Relaxed crystal structures

RbTbZnTe3 (Cmcm), relaxed in r2SCAN:
{"group": "Cmcm", "cell": {"a": 4.41, "b": 16.333, "c": 11.713}, "sites": [["Rb", "4c", 0, 0.252, 0.25], ["Tb", "4a", 0, 0, 0], ["Zn", "4c", 0, 0.537, 0.25], ["Te", "4c", 0, 0.9362, 0.25], ["Te", "8f", 0, 0.3746, 0.5615]]}

KCuZnTe2 (Cccm), relaxed in r2SCAN:
{"group": "Cccm", "cell": {"a": 5.701, "b": 15.125, "c": 6.393}, "sites": [["Zn", "4a", 0, 0, 0.25], ["Cu", "4b", 0, 0.5, 0.25], ["K", "4f", 0.25, 0.75, 0], ["Te", "8l", 0.2525, 0.1069, 0]]}

Ag2ZnTe2 (P42/nmc), relaxed in r2SCAN:
{"group": "P4_2/nmc", "origin": 1, "cell": {"a": 4.447, "c": 13.477}, "sites": [["Zn", "2a", 0, 0, 0], ["Ag", "4c", 0, 0, 0.2671], ["Te", "4d", 0, 0.5, 0.1104]]}

Cd3ZnTe2Se2 (C2), relaxed in r2SCAN:
{"group": "I2", "cell": {"a": 6.223, "b": 6.234, "c": 12.422, "beta": 90.59}, "sites": [["Zn", "2a", 0, 0.024, 0], ["Cd", "2b", 0.5, 0.4792, 0], ["Cd", "4c", 0.0222, 0.498, 0.25], ["Se", "4c", 0.2371, 0.2391, 0.1189], ["Te", "4c", 0.763, 0.765, 0.12]]}

ZnIr2Te4 (Fd-3m), relaxed in r2SCAN:
{"group": "Fd-3m", "origin": 2, "cell": {"a": 11.248}, "sites": [["Zn", "8a", 0.125, 0.125, 0.125], ["Ir", "16d", 0.5, 0.5, 0.5], ["Te", "32e", 0.2641, 0.2641, 0.2641]]}

ZnIr2Te2Se2 (I41md), relaxed in r2SCAN:
{"group": "I4_1md", "cell": {"a": 7.692, "c": 10.897}, "sites": [["Zn", "4a", 0, 0, 0.992], ["Ir", "8b", 0, 0.2465, 0.6385], ["Se", "8b", 0, 0.2773, 0.8723], ["Te", "8b", 0, 0.2243, 0.3998]]}

Zn3Ir4Te9 (R3), relaxed in r2SCAN:
{"group": "R3", "cell": {"a": 13.061, "c": 8.065}, "sites": [["Ir", "3a", 0, 0, 0.5], ["Ir", "9b", 0.3357, 0.1755, 0.1473], ["Zn", "9b", 0.151, 1.0147, 0.2917], ["Te", "9b", 0.8398, 0.0179, 0.6456], ["Te", "9b", 0.0678, 0.8042, 0.1085], ["Te", "9b", 0.9427, 0.2315, 0.8597]]}

Cd3ZnTe2Se2 (Pc), relaxed in r2SCAN:
{"group": "Pn", "cell": {"a": 8.77, "b": 7.648, "c": 7.192, "beta": 90.35}, "sites": [["Zn", "2a", 0.739, 0.8206, 0.011], ["Cd", "2a", 0.2589, 0.8497, 0.9866], ["Cd", "2a", 0.0092, 0.3199, 0.0111], ["Cd", "2a", 0.4925, 0.3445, 0.9885], ["Se", "2a", 0.7509, 0.8251, 0.3537], ["Te", "2a", 0.2475, 0.8561, 0.3803], ["Se", "2a", 0.0098, 0.3224, 0.3823], ["Te", "2a", 0.4892, 0.3321, 0.3819]]}

Cd3ZnTe2Se2 (P21), relaxed in r2SCAN:
{"group": "P2_1", "cell": {"a": 7.57, "b": 7.158, "c": 8.867, "beta": 89.56}, "sites": [["Zn", "2a", 0.3507, 0.005, 0.0097], ["Cd", "2a", 0.3235, 0.9835, 0.4897], ["Cd", "2a", 0.82, 0.0089, 0.773], ["Cd", "2a", 0.8441, 0.9862, 0.226], ["Se", "2a", 0.3553, 0.3541, -0.0023], ["Te", "2a", 0.3187, 0.3769, 0.5007], ["Se", "2a", 0.818, 0.3813, 0.7722], ["Te", "2a", 0.8269, 0.3807, 0.2277]]}
